Relaxed structures from a DFT study of Ti(N(CH3)2)2 adsorbed on Si-terminated C49-TiSi2(021) (axes a < c < b)

They can include metastable forms and reference structures, such as a clean host or a free molecule. Learned potentials proposed many of the starting structures, and made any amorphous part.

A slab (C4H12N2Si60Ti31), relaxed in rev-vdW-DF2 with the first 50 atoms held:
109
Lattice="11.7086 0 0 -1.6479 11.592 0 0 0 25" pbc="T T F"
Si 1.822 2.099 6
Si 10.859 4.418 6
Si 8.188 6.736 6
Si 5.517 9.055 6
Si 2.845 11.373 6
Si 8.806 2.053 6.371
Si 6.135 4.371 6.371
Si 3.464 6.689 6.371
Si 0.793 9.008 6.371
Si 9.83 11.326 6.371
Ti 7.108 0.096 7.026
Ti 4.437 2.414 7.026
Ti 1.766 4.732 7.026
Ti -0.906 7.051 7.026
Ti 8.132 9.369 7.026
Ti 11.299 2.226 7.299
Ti 8.627 4.544 7.299
Ti 5.956 6.863 7.299
Ti 3.285 9.181 7.299
Ti 0.614 11.499 7.299
Si 9.6 0.269 7.954
Si 6.929 2.587 7.954
Si 4.258 4.906 7.954
Si 1.586 7.224 7.954
Si -1.085 9.543 7.954
Si 4.876 0.222 8.325
Si 2.205 2.541 8.325
Si -0.466 4.859 8.325
Si 8.571 7.177 8.325
Si 5.9 9.496 8.325
Si 0.732 0.844 9.162
Si 9.77 3.162 9.162
Si 7.098 5.481 9.162
Si 4.427 7.799 9.162
Si 1.756 10.117 9.162
Si 7.717 0.797 9.533
Si 5.045 3.115 9.533
Si 2.374 5.434 9.533
Si -0.297 7.752 9.533
Si 8.74 10.07 9.533
Ti 3.347 1.158 10.188
Ti 0.676 3.477 10.188
Ti 9.713 5.795 10.188
Ti 7.042 8.114 10.188
Ti 4.371 10.432 10.188
Ti 10.209 0.97 10.46
Ti 7.538 3.289 10.46
Ti 4.866 5.607 10.46
Ti 2.195 7.926 10.46
Ti -0.476 10.244 10.46
Si 5.849 1.332 11.128
Si 3.173 3.649 11.114
Si 0.486 5.964 11.144
Si 9.536 8.296 11.131
Si 6.866 10.612 11.132
Si 1.137 1.302 11.497
Si 10.16 3.617 11.491
Si 7.506 5.967 11.511
Si 4.846 8.284 11.527
Si 2.175 10.595 11.516
Si 8.711 1.94 12.324
Si 6.057 4.264 12.31
Si 3.377 6.588 12.31
Si 0.702 8.917 12.319
Si 9.736 11.215 12.331
Si 3.952 1.824 12.79
Si 1.305 4.159 12.781
Si 10.28 6.506 12.84
Si 7.612 8.787 12.8
Si 4.95 11.097 12.81
Ti 11.276 2.18 13.331
Ti 8.574 4.502 13.327
Ti 0.577 11.462 13.346
Ti 5.894 6.802 13.371
Ti 3.24 9.124 13.368
Ti 3.847 4.353 13.517
Ti 1.117 6.723 13.54
Ti 6.465 2.052 13.596
Ti 10.153 9.013 13.602
Ti 7.49 11.331 13.604
Si 11.041 4.681 14.33
Si 4.799 0.136 14.363
Si 2.126 2.364 14.366
Si 8.454 7.103 14.364
Si 5.832 9.418 14.375
Si 8.895 2.169 14.635
Si 6.222 4.461 14.633
Si 0.878 9.114 14.634
Si 3.489 6.719 14.655
Si 9.926 11.431 14.65
Ti 1.757 4.645 15.512
N -0.312 4.695 16.153
H -0.407 6.816 16.303
H -0.33 2.591 16.487
C -0.703 5.925 16.874
C 11.06 3.519 16.98
H 9.91 5.954 17.012
H 3.611 3.028 17.102
H 9.97 3.467 17.157
N 2.671 4.922 17.176
H 2 6.902 17.499
C 3.618 3.949 17.702
H 4.648 4.356 17.691
H -0.218 5.946 17.863
C 2.671 6.154 17.946
H -0.132 3.6 17.951
H 3.687 6.595 17.988
H 3.365 3.687 18.748
H 2.344 5.969 18.988

A slab (C4H12N2Si60Ti31), relaxed in rev-vdW-DF2 with the first 50 atoms held:
109
Lattice="11.7086 0 0 -1.6479 11.592 0 0 0 25" pbc="T T F"
Si 1.822 2.099 6
Si 10.859 4.418 6
Si 8.188 6.736 6
Si 5.517 9.055 6
Si 2.845 11.373 6
Si 8.806 2.053 6.371
Si 6.135 4.371 6.371
Si 3.464 6.689 6.371
Si 0.793 9.008 6.371
Si 9.83 11.326 6.371
Ti 7.108 0.096 7.026
Ti 4.437 2.414 7.026
Ti 1.766 4.732 7.026
Ti -0.906 7.051 7.026
Ti 8.132 9.369 7.026
Ti 11.299 2.226 7.299
Ti 8.627 4.544 7.299
Ti 5.956 6.863 7.299
Ti 3.285 9.181 7.299
Ti 0.614 11.499 7.299
Si 9.6 0.269 7.954
Si 6.929 2.587 7.954
Si 4.258 4.906 7.954
Si 1.586 7.224 7.954
Si -1.085 9.543 7.954
Si 4.876 0.222 8.325
Si 2.205 2.541 8.325
Si -0.466 4.859 8.325
Si 8.571 7.177 8.325
Si 5.9 9.496 8.325
Si 0.732 0.844 9.162
Si 9.77 3.162 9.162
Si 7.098 5.481 9.162
Si 4.427 7.799 9.162
Si 1.756 10.117 9.162
Si 7.717 0.797 9.533
Si 5.045 3.115 9.533
Si 2.374 5.434 9.533
Si -0.297 7.752 9.533
Si 8.74 10.07 9.533
Ti 3.347 1.158 10.188
Ti 0.676 3.477 10.188
Ti 9.713 5.795 10.188
Ti 7.042 8.114 10.188
Ti 4.371 10.432 10.188
Ti 10.209 0.97 10.46
Ti 7.538 3.289 10.46
Ti 4.866 5.607 10.46
Ti 2.195 7.926 10.46
Ti -0.476 10.244 10.46
Si 5.842 1.338 11.132
Si 3.178 3.651 11.128
Si 0.501 5.967 11.114
Si 9.523 8.282 11.144
Si 6.865 10.615 11.131
Si 1.152 1.321 11.516
Si 10.175 3.62 11.497
Si 7.489 5.936 11.491
Si 4.835 8.286 11.511
Si 2.175 10.603 11.527
Si 8.713 1.942 12.331
Si 6.04 4.258 12.324
Si 3.386 6.583 12.31
Si 0.705 8.906 12.31
Si 9.739 11.236 12.319
Si 3.927 1.823 12.81
Si 1.281 4.143 12.79
Si 10.343 6.477 12.781
Si 7.609 8.825 12.839
Si 4.941 11.105 12.8
Ti 11.262 2.188 13.346
Ti 8.605 4.499 13.331
Ti 5.903 6.821 13.327
Ti 3.223 9.12 13.371
Ti 0.569 11.443 13.368
Ti 1.175 6.671 13.517
Ti 10.154 9.042 13.54
Ti 6.466 2.057 13.604
Ti 3.794 4.37 13.596
Ti 7.482 11.332 13.602
Si 8.37 7 14.33
Si 4.809 0.144 14.375
Si 2.128 2.454 14.363
Si -0.546 4.682 14.366
Si 5.783 9.422 14.364
Si 6.223 4.488 14.635
Si 3.55 6.78 14.633
Si 9.916 11.433 14.633
Si 8.903 2.158 14.65
Si 0.818 9.038 14.654
Ti -0.915 6.963 15.511
N 8.725 7.016 16.154
H 8.633 9.138 16.3
H 8.703 4.912 16.49
C 8.337 8.247 16.873
C 8.386 5.841 16.982
H 7.242 8.278 17.013
H 0.93 5.337 17.105
H 7.296 5.792 17.159
N 0.001 7.236 17.175
H -0.66 9.22 17.497
C 0.942 6.259 17.703
H 1.975 6.659 17.692
H 8.824 8.269 17.861
C 0.007 8.469 17.945
H 8.902 5.924 17.953
H 1.025 8.905 17.986
H 0.687 6.001 18.749
H -0.32 8.286 18.986

A slab (C4H12N2Si60Ti31), relaxed in rev-vdW-DF2 with the first 50 atoms held:
109
Lattice="11.7086 0 0 -1.6479 11.592 0 0 0 25" pbc="T T F"
Si 1.822 2.099 6
Si 10.859 4.418 6
Si 8.188 6.736 6
Si 5.517 9.055 6
Si 2.845 11.373 6
Si 8.806 2.053 6.371
Si 6.135 4.371 6.371
Si 3.464 6.689 6.371
Si 0.793 9.008 6.371
Si 9.83 11.326 6.371
Ti 7.108 0.096 7.026
Ti 4.437 2.414 7.026
Ti 1.766 4.732 7.026
Ti -0.906 7.051 7.026
Ti 8.132 9.369 7.026
Ti 11.299 2.226 7.299
Ti 8.627 4.544 7.299
Ti 5.956 6.863 7.299
Ti 3.285 9.181 7.299
Ti 0.614 11.499 7.299
Si 9.6 0.269 7.954
Si 6.929 2.587 7.954
Si 4.258 4.906 7.954
Si 1.586 7.224 7.954
Si -1.085 9.543 7.954
Si 4.876 0.222 8.325
Si 2.205 2.541 8.325
Si -0.466 4.859 8.325
Si 8.571 7.177 8.325
Si 5.9 9.496 8.325
Si 0.732 0.844 9.162
Si 9.77 3.162 9.162
Si 7.098 5.481 9.162
Si 4.427 7.799 9.162
Si 1.756 10.117 9.162
Si 7.717 0.797 9.533
Si 5.045 3.115 9.533
Si 2.374 5.434 9.533
Si -0.297 7.752 9.533
Si 8.74 10.07 9.533
Ti 3.347 1.158 10.188
Ti 0.676 3.477 10.188
Ti 9.713 5.795 10.188
Ti 7.042 8.114 10.188
Ti 4.371 10.432 10.188
Ti 10.209 0.97 10.46
Ti 7.538 3.289 10.46
Ti 4.866 5.607 10.46
Ti 2.195 7.926 10.46
Ti -0.476 10.244 10.46
Si 5.84 1.334 11.109
Si 3.165 3.659 11.129
Si 0.502 5.97 11.134
Si 9.543 8.287 11.131
Si 6.86 10.593 11.133
Si 1.139 1.33 11.525
Si 10.184 3.636 11.536
Si 7.523 5.944 11.514
Si 4.822 8.251 11.493
Si 2.152 10.585 11.5
Si 8.719 1.954 12.308
Si 6.036 4.269 12.306
Si 3.366 6.581 12.333
Si 0.697 8.898 12.333
Si 9.749 11.22 12.314
Si 3.914 1.844 12.797
Si 1.245 4.139 12.812
Si 10.301 6.446 12.795
Si 7.664 8.769 12.832
Si 4.96 11.151 12.763
Ti 5.924 6.798 13.33
Ti 3.243 9.16 13.342
Ti 11.222 2.171 13.404
Ti 8.575 4.461 13.392
Ti 0.579 11.457 13.353
Ti 6.455 2.084 13.496
Ti 7.509 11.332 13.509
Ti 3.794 4.365 13.596
Ti 1.122 6.686 13.608
Ti 10.163 8.998 13.597
Si 5.748 9.238 14.341
Si 4.736 0.134 14.372
Si 2.124 2.449 14.363
Si -0.535 4.782 14.387
Si 8.521 7.041 14.354
Si 6.214 4.464 14.624
Si 3.563 6.795 14.647
Si 9.906 11.42 14.628
Si 0.878 9.11 14.654
Si 8.735 2.016 14.808
Ti 7.135 0.055 15.379
N 5.788 9.651 16.178
H 7.913 9.68 16.259
H 3.697 9.463 16.549
N 8.25 1.454 16.603
H 6.412 2.52 16.754
H 10.084 0.441 16.92
C 7.06 9.325 16.855
H 7.16 8.232 16.981
C 4.656 9.199 17.014
H 4.686 8.101 17.148
C 7.321 2.331 17.345
C 9.385 1.086 17.467
H 7.789 3.308 17.567
H 9.929 1.99 17.795
H 7.088 9.801 17.849
H 4.718 9.672 18.009
H 7.035 1.854 18.298
H 9.028 0.552 18.364

A slab (C4H12N2Si60Ti31, net moment 0.5 μB), relaxed in rev-vdW-DF2 with the first 50 atoms held:
109
Lattice="11.7086 0 0 -1.6479 11.592 0 0 0 25" pbc="T T F"
Si 1.822 2.099 6
Si 10.859 4.418 6
Si 8.188 6.736 6
Si 5.517 9.055 6
Si 2.845 11.373 6
Si 8.806 2.053 6.371
Si 6.135 4.371 6.371
Si 3.464 6.689 6.371
Si 0.793 9.008 6.371
Si 9.83 11.326 6.371
Ti 7.108 0.096 7.026
Ti 4.437 2.414 7.026
Ti 1.766 4.732 7.026
Ti -0.906 7.051 7.026
Ti 8.132 9.369 7.026
Ti 11.299 2.226 7.299
Ti 8.627 4.544 7.299
Ti 5.956 6.863 7.299
Ti 3.285 9.181 7.299
Ti 0.614 11.499 7.299
Si 9.6 0.269 7.954
Si 6.929 2.587 7.954
Si 4.258 4.906 7.954
Si 1.586 7.224 7.954
Si -1.085 9.543 7.954
Si 4.876 0.222 8.325
Si 2.205 2.541 8.325
Si -0.466 4.859 8.325
Si 8.571 7.177 8.325
Si 5.9 9.496 8.325
Si 0.732 0.844 9.162
Si 9.77 3.162 9.162
Si 7.098 5.481 9.162
Si 4.427 7.799 9.162
Si 1.756 10.117 9.162
Si 7.717 0.797 9.533
Si 5.045 3.115 9.533
Si 2.374 5.434 9.533
Si -0.297 7.752 9.533
Si 8.74 10.07 9.533
Ti 3.347 1.158 10.188
Ti 0.676 3.477 10.188
Ti 9.713 5.795 10.188
Ti 7.042 8.114 10.188
Ti 4.371 10.432 10.188
Ti 10.209 0.97 10.46
Ti 7.538 3.289 10.46
Ti 4.866 5.607 10.46
Ti 2.195 7.926 10.46
Ti -0.476 10.244 10.46
Si 5.85 1.331 11.13
Si 3.178 3.654 11.113
Si 0.499 5.979 11.113
Si 9.531 8.298 11.13
Si 6.863 10.605 11.139
Si 1.133 1.308 11.507
Si 10.172 3.625 11.507
Si 7.506 5.963 11.524
Si 4.833 8.266 11.533
Si 2.176 10.589 11.524
Si 8.715 1.938 12.335
Si 6.054 4.255 12.31
Si 3.366 6.577 12.323
Si 0.69 8.911 12.31
Si 9.73 11.219 12.335
Si 3.946 1.819 12.8
Si 1.269 4.16 12.779
Si 10.283 6.48 12.801
Si 7.603 8.766 12.815
Si 4.938 11.079 12.814
Ti 8.588 4.491 13.347
Ti 0.567 11.453 13.347
Ti 11.261 2.182 13.36
Ti 5.875 6.794 13.379
Ti 3.228 9.091 13.379
Ti 3.825 4.36 13.528
Ti 1.107 6.719 13.528
Ti 6.462 2.039 13.605
Ti 10.147 9.002 13.605
Ti 7.474 11.309 13.615
Si 2.137 2.396 14.332
Si -0.599 4.771 14.334
Si 4.785 0.118 14.365
Si 8.481 7.072 14.365
Si 5.809 9.391 14.381
Si 6.227 4.447 14.625
Si 0.856 9.109 14.625
Si 8.892 2.139 14.653
Si 9.903 11.423 14.653
Si 3.388 6.602 14.809
Ti 1.689 4.642 15.615
N 3.005 6.161 16.586
H 4.572 4.752 16.834
H 1.379 7.502 16.832
N 1.045 3.889 17.265
H 2.615 2.486 17.43
H -0.6 5.202 17.434
C 4.064 5.543 17.404
C 2.237 7.117 17.402
H 4.818 6.292 17.706
H 2.866 7.975 17.704
H 1.019 1.884 17.947
C 1.682 2.772 17.939
C -0.16 4.33 17.942
H 10.783 3.527 17.953
H 3.619 5.099 18.309
H 1.864 6.613 18.308
H 1.922 3.02 18.992
H 0.047 4.608 18.995

A slab (C4H12N2Si60Ti31), relaxed in rev-vdW-DF2 with the first 50 atoms held:
109
Lattice="11.7086 0 0 -1.6479 11.592 0 0 0 25" pbc="T T F"
Si 1.822 2.099 6
Si 10.859 4.418 6
Si 8.188 6.736 6
Si 5.517 9.055 6
Si 2.845 11.373 6
Si 8.806 2.053 6.371
Si 6.135 4.371 6.371
Si 3.464 6.689 6.371
Si 0.793 9.008 6.371
Si 9.83 11.326 6.371
Ti 7.108 0.096 7.026
Ti 4.437 2.414 7.026
Ti 1.766 4.732 7.026
Ti -0.906 7.051 7.026
Ti 8.132 9.369 7.026
Ti 11.299 2.226 7.299
Ti 8.627 4.544 7.299
Ti 5.956 6.863 7.299
Ti 3.285 9.181 7.299
Ti 0.614 11.499 7.299
Si 9.6 0.269 7.954
Si 6.929 2.587 7.954
Si 4.258 4.906 7.954
Si 1.586 7.224 7.954
Si -1.085 9.543 7.954
Si 4.876 0.222 8.325
Si 2.205 2.541 8.325
Si -0.466 4.859 8.325
Si 8.571 7.177 8.325
Si 5.9 9.496 8.325
Si 0.732 0.844 9.162
Si 9.77 3.162 9.162
Si 7.098 5.481 9.162
Si 4.427 7.799 9.162
Si 1.756 10.117 9.162
Si 7.717 0.797 9.533
Si 5.045 3.115 9.533
Si 2.374 5.434 9.533
Si -0.297 7.752 9.533
Si 8.74 10.07 9.533
Ti 3.347 1.158 10.188
Ti 0.676 3.477 10.188
Ti 9.713 5.795 10.188
Ti 7.042 8.114 10.188
Ti 4.371 10.432 10.188
Ti 10.209 0.97 10.46
Ti 7.538 3.289 10.46
Ti 4.866 5.607 10.46
Ti 2.195 7.926 10.46
Ti -0.476 10.244 10.46
Si 5.834 1.342 11.147
Si 3.179 3.652 11.141
Si 0.493 5.969 11.15
Si 9.543 8.298 11.136
Si 6.867 10.614 11.132
Si 1.155 1.282 11.487
Si 10.135 3.617 11.476
Si 7.498 5.957 11.502
Si 4.844 8.284 11.511
Si 2.172 10.593 11.514
Si 6.024 4.254 12.32
Si 3.378 6.582 12.315
Si 0.694 8.896 12.319
Si 9.728 11.191 12.298
Si 8.708 1.947 12.384
Si 1.289 4.146 12.803
Si 7.618 8.791 12.8
Si 4.952 11.108 12.814
Si 3.898 1.824 12.851
Si 10.273 6.496 12.867
Ti 11.266 2.141 13.247
Ti 8.553 4.511 13.31
Ti 5.913 6.815 13.329
Ti 3.249 9.133 13.336
Ti 0.567 11.43 13.326
Ti 6.469 2.05 13.611
Ti 3.782 4.366 13.613
Ti 1.138 6.697 13.562
Ti 10.149 9.043 13.623
Ti 7.511 11.32 13.582
Si -0.639 4.625 14.26
Si 4.796 0.131 14.362
Si 2.021 2.42 14.407
Si 8.448 7.125 14.366
Si 5.837 9.426 14.36
Si 6.218 4.473 14.636
Si 3.56 6.794 14.624
Si 0.889 9.091 14.634
Si 9.904 11.418 14.735
Si 8.908 2.188 14.768
Ti 11.28 2.321 15.782
N -0.468 4.445 16.153
H 1.651 4.684 16.202
H 9.138 4.575 16.502
N -0.053 0.394 16.586
H 2.068 0.552 16.651
C 0.765 5.001 16.764
H 0.725 6.106 16.777
C 10.078 4.945 16.93
H 10.058 6.05 16.922
H 7.944 11.554 16.904
C 1.244 0.142 17.249
H -0.237 10.649 17.373
C 8.914 11.392 17.392
H 9.065 10.302 17.5
H 0.854 4.648 17.806
H 10.16 4.604 17.977
H 1.256 0.612 18.248
H 10.544 0.254 18.398
